Relaxed structures: Zn(0001) on Y2SiO5(001) (X2 oxyorthosilicate structure)

The metal film is strained to fit the substrate, and the learned potential PET-MAD placed it. DFT then relaxed the substrate's upper half and the film's two nearest planes, with the rest of the film rigid.

The interface (40 O, 8 Si, 16 Y and 68 Zn atoms), relaxed in r2SCAN+rVV10:
132
Lattice="-2.8204 6.0694 0 -13.0612 -6.0694 0 0 0 28.4706" pbc="T T F"
O -8.947 -0.247 5.5
O -1.006 -0.247 5.5
Y -14.642 -1.059 5.669
Y -6.701 -1.059 5.669
O -13.717 -2.97 5.752
O -8.597 3.099 5.752
O -11.09 -5.138 6.25
O -5.97 0.931 6.25
O -10.925 -1.92 6.462
Y -9.966 1.644 6.514
Y -2.025 1.644 6.514
O -5.805 4.149 6.462
Si -9.483 -1.318 6.63
Si -4.363 4.751 6.63
O -8.233 -2.395 6.711
O -3.113 3.675 6.711
Y -12.323 -3.008 7.683
Si -13.267 0.547 7.696
Si -5.326 0.547 7.696
Y -7.203 3.062 7.683
O -13.658 -1.07 7.769
O -5.717 -1.07 7.769
O -11.691 0.838 7.824
O -3.75 0.838 7.824
O -9.261 -0.473 8.027
O -1.32 -0.473 8.027
O -9.256 2.332 8.432
O -1.315 2.332 8.432
O -11.341 -4.798 8.832
O -6.22 1.272 8.832
Y -7.558 -1.705 9.018
Y -2.437 4.365 9.018
Y -10.296 0.803 9.63
Y -2.326 0.832 9.643
O -11.73 -2.304 9.72
O -6.566 3.79 9.706
O -8.605 -3.274 10.308
O -3.474 2.851 10.335
O -8.52 -0.353 10.515
O -0.396 -0.123 10.475
O -14.11 -1.84 10.94
O -6.149 -1.821 10.851
Si -12.52 -1.553 10.913
Si -4.561 -1.529 10.882
O -12.173 0.065 10.895
O -4.188 0.081 10.872
Y -10.657 -4.006 10.985
Y -5.543 2.064 10.952
Si -8.315 0.312 11.978
Si -0.405 0.363 12.017
O -9.618 1.317 12.013
O -1.731 1.34 12.037
Y -7.711 -2.743 12.23
O -11.704 -2.053 12.243
O -6.907 0.956 12.252
Y -2.672 3.334 12.306
O -6.649 4.032 12.253
O -12.105 -5.013 12.524
O -9.288 -4.12 12.894
O -4.279 1.934 12.944
O -3.78 5.182 12.918
O -8.813 -0.887 13.01
Y -11.13 -0.074 13.053
Y -3.219 -0.078 13.069
Zn -11.899 -4.63 14.595
Zn -5.342 1.93 14.645
Zn -9.397 -3.825 14.891
Zn -8.656 -1.242 15.132
Zn -7.169 3.649 15.447
Zn -13.513 -2.798 15.548
Zn -6.133 -0.562 15.518
Zn -6.909 -3.075 15.587
Zn -11.076 -2.099 15.644
Zn -15.325 -1 15.601
Zn -7.856 1.232 15.568
Zn -12.916 -0.173 15.701
Zn -4.75 4.336 15.726
Zn -1.158 0.795 15.754
Zn -2.955 2.577 15.757
Zn -10.394 0.513 15.899
Zn -3.732 0.137 15.953
Zn -10.747 -3.516 17.917
Zn -5.834 -2.06 17.939
Zn -7.606 -0.277 17.879
Zn -8.308 -2.774 18.037
Zn -12.517 -1.721 17.964
Zn -14.295 0.097 17.997
Zn -6.885 2.223 18.045
Zn -4.428 2.914 18.017
Zn -13.209 -4.189 18.08
Zn -3.364 -1.379 18.083
Zn -10.05 -1.01 18.06
Zn -5.16 0.433 18.11
Zn -11.84 0.799 18.095
Zn -2.641 1.165 18.118
Zn -9.351 1.537 18.061
Zn -1.92 3.661 18.066
Zn -3.69 5.439 18.077
Zn -11.831 -4.571 20.43
Zn -9.36 -3.857 20.43
Zn -6.889 -3.143 20.43
Zn -13.595 -2.786 20.43
Zn -11.124 -2.072 20.43
Zn -8.653 -1.358 20.43
Zn -15.359 -1.001 20.43
Zn -6.182 -0.644 20.43
Zn -12.888 -0.287 20.43
Zn -3.711 0.07 20.43
Zn -10.417 0.427 20.43
Zn -1.241 0.784 20.43
Zn -7.946 1.141 20.43
Zn -5.475 1.855 20.43
Zn -3.004 2.569 20.43
Zn -7.239 3.64 20.43
Zn -4.768 4.354 20.43
Zn -13.242 -4.214 22.8
Zn -10.772 -3.5 22.8
Zn -8.301 -2.786 22.8
Zn -5.83 -2.072 22.8
Zn -12.535 -1.715 22.8
Zn -3.359 -1.358 22.8
Zn -10.065 -1.001 22.8
Zn -7.594 -0.287 22.8
Zn -14.299 0.07 22.8
Zn -5.123 0.427 22.8
Zn -11.828 0.784 22.8
Zn -2.652 1.141 22.8
Zn -9.358 1.498 22.8
Zn -6.887 2.212 22.8
Zn -4.416 2.926 22.8
Zn -1.945 3.64 22.8
Zn -3.709 5.426 22.8

The substrate's slab alone (40 O, 8 Si and 16 Y atoms), relaxed in r2SCAN+rVV10:
64
Lattice="-2.8204 6.0694 0 -13.0612 -6.0694 0 0 0 28.4706" pbc="T T F"
O -8.947 -0.247 5.5
O -1.006 -0.247 5.5
Y -14.642 -1.059 5.669
Y -6.701 -1.059 5.669
O -13.717 -2.97 5.752
O -8.597 3.099 5.752
O -11.09 -5.138 6.25
O -5.97 0.931 6.25
O -10.925 -1.92 6.462
Y -9.966 1.644 6.514
Y -2.025 1.644 6.514
O -5.805 4.149 6.462
Si -9.483 -1.318 6.63
Si -4.363 4.751 6.63
O -8.233 -2.395 6.711
O -3.113 3.675 6.711
Y -12.323 -3.008 7.683
Si -13.267 0.547 7.696
Si -5.326 0.547 7.696
Y -7.203 3.062 7.683
O -13.658 -1.07 7.769
O -5.717 -1.07 7.769
O -11.691 0.838 7.824
O -3.75 0.838 7.824
O -9.261 -0.473 8.027
O -1.32 -0.473 8.027
O -9.256 2.332 8.432
O -1.315 2.332 8.432
O -11.341 -4.798 8.832
O -6.22 1.272 8.832
Y -7.558 -1.705 9.018
Y -2.437 4.365 9.018
Y -10.282 0.82 9.632
Y -2.341 0.82 9.632
O -11.735 -2.318 9.757
O -6.615 3.751 9.757
O -8.624 -3.265 10.244
O -3.503 2.805 10.244
O -8.608 -0.451 10.629
O -3.487 5.618 10.629
O -14.128 -1.785 10.864
O -6.187 -1.785 10.864
Si -12.539 -1.532 10.92
Si -4.598 -1.532 10.92
O -12.133 0.084 10.855
O -4.192 0.084 10.855
Y -10.678 -4.023 10.982
Y -5.558 2.046 10.982
Si -8.376 0.364 12.038
Si -0.435 0.364 12.038
O -9.621 1.449 11.966
O -1.68 1.449 11.966
O -12.049 -5.124 12.223
Y -7.911 -2.611 12.167
O -6.929 0.946 12.223
Y -2.791 3.458 12.167
O -11.82 -1.95 12.324
O -6.699 4.119 12.324
O -9.266 -4.092 12.905
O -4.146 1.977 12.905
Y -11.157 0.069 12.951
Y -3.217 0.069 12.951
O -8.922 -0.717 13.157
O -3.802 5.353 13.157

The strained film alone (68 Zn atoms), relaxed in r2SCAN+rVV10:
68
Lattice="-2.8204 6.0694 0 -13.0612 -6.0694 0 0 0 28.4706" pbc="T T F"
Zn -11.737 -4.893 15.158
Zn -9.266 -4.179 15.158
Zn -13.501 -3.107 15.158
Zn -11.03 -2.393 15.158
Zn -8.559 -1.679 15.158
Zn -15.265 -1.322 15.158
Zn -6.088 -0.965 15.158
Zn -12.794 -0.608 15.158
Zn -3.618 -0.251 15.158
Zn -10.323 0.106 15.158
Zn -1.147 0.463 15.158
Zn -7.852 0.82 15.158
Zn -5.381 1.534 15.158
Zn -2.91 2.248 15.158
Zn -9.616 2.605 15.158
Zn -7.145 3.319 15.158
Zn -4.674 4.033 15.158
Zn -13.149 -4.534 17.596
Zn -10.678 -3.82 17.596
Zn -8.207 -3.106 17.596
Zn -5.736 -2.392 17.596
Zn -12.442 -2.035 17.596
Zn -9.971 -1.321 17.596
Zn -7.5 -0.607 17.596
Zn -14.205 -0.25 17.596
Zn -5.029 0.107 17.596
Zn -11.735 0.464 17.596
Zn -2.558 0.821 17.596
Zn -9.264 1.178 17.596
Zn -6.793 1.892 17.596
Zn -4.322 2.606 17.596
Zn -1.851 3.32 17.596
Zn -6.086 4.391 17.596
Zn -3.615 5.106 17.596
Zn -11.744 -4.899 19.979
Zn -9.273 -4.185 19.979
Zn -13.508 -3.114 19.979
Zn -11.037 -2.4 19.979
Zn -8.566 -1.686 19.979
Zn -6.095 -0.972 19.979
Zn -12.8 -0.615 19.979
Zn -3.624 -0.258 19.979
Zn -10.33 0.099 19.979
Zn -1.153 0.456 19.979
Zn -7.859 0.813 19.979
Zn -5.388 1.528 19.979
Zn -2.917 2.242 19.979
Zn -9.622 2.599 19.979
Zn -7.152 3.313 19.979
Zn -4.681 4.027 19.979
Zn -2.21 4.741 19.979
Zn -13.155 -4.542 22.349
Zn -10.684 -3.828 22.349
Zn -8.214 -3.114 22.349
Zn -5.743 -2.4 22.349
Zn -12.448 -2.043 22.349
Zn -9.977 -1.329 22.349
Zn -7.506 -0.615 22.349
Zn -14.212 -0.258 22.349
Zn -5.036 0.099 22.349
Zn -11.741 0.456 22.349
Zn -2.565 0.813 22.349
Zn -9.27 1.171 22.349
Zn -6.799 1.885 22.349
Zn -4.329 2.599 22.349
Zn -1.858 3.313 22.349
Zn -6.092 4.384 22.349
Zn -3.621 5.098 22.349
